Relaxed crystal structures

TaTe3 (P21/m), relaxed in r2SCAN+rVV10:
{"group": "P2_1/m", "cell": {"a": 6.263, "b": 3.667, "c": 10.104, "beta": 102.94}, "sites": [["Ta", "2e", 0.2432, 0.25, 0.6802], ["Te", "2e", 0.7802, 0.25, 0.5369], ["Te", "2e", 0.4478, 0.25, 0.1766], ["Te", "2e", 0.9322, 0.25, 0.1611]]}

TiTe3 (P21/m), no spin, relaxed in r2SCAN+rVV10:
{"group": "P2_1/m", "cell": {"a": 5.885, "b": 3.749, "c": 9.993, "beta": 98.56}, "sites": [["Ti", "2e", 0.2853, 0.25, 0.6675], ["Te", "2e", 0.7664, 0.25, 0.5476], ["Te", "2e", 0.4322, 0.25, 0.1763], ["Te", "2e", 0.9049, 0.25, 0.1665]]}

KTaTe2 (P21/m), relaxed in r2SCAN+rVV10:
{"group": "P2_1/m", "cell": {"a": 6.7, "b": 3.872, "c": 8.942, "beta": 106.43}, "sites": [["K", "2e", 0.7106, 0.25, 0.4802], ["Ta", "2e", 0.1782, 0.25, 0.992], ["Te", "2e", 0.9962, 0.25, 0.233], ["Te", "2e", 0.5232, 0.25, 0.8357]]}

CsTaTe3 (C2221), relaxed in r2SCAN+rVV10:
{"group": "C222_1", "cell": {"a": 7.985, "b": 13.95, "c": 6.383}, "sites": [["Cs", "4b", 0, 0.173, 0.25], ["Ta", "4a", 0.5407, 0, 0], ["Te", "4b", 0, 0.6618, 0.25], ["Te", "8c", 0.2496, 0.4203, 0.2743]]}

IrTaTe4 (P21/m), relaxed in r2SCAN+rVV10:
{"group": "P2_1/m", "cell": {"a": 12.571, "b": 3.803, "c": 6.833, "beta": 91.86}, "sites": [["Ta", "2e", 0.8391, 0.25, 0.0145], ["Ir", "2e", 0.3562, 0.25, 0.0013], ["Te", "2e", 0.6899, 0.25, 0.7331], ["Te", "2e", 0.5465, 0.25, 0.1964], ["Te", "2e", 0.2064, 0.25, 0.7082], ["Te", "2e", 0.0473, 0.25, 0.2128]]}
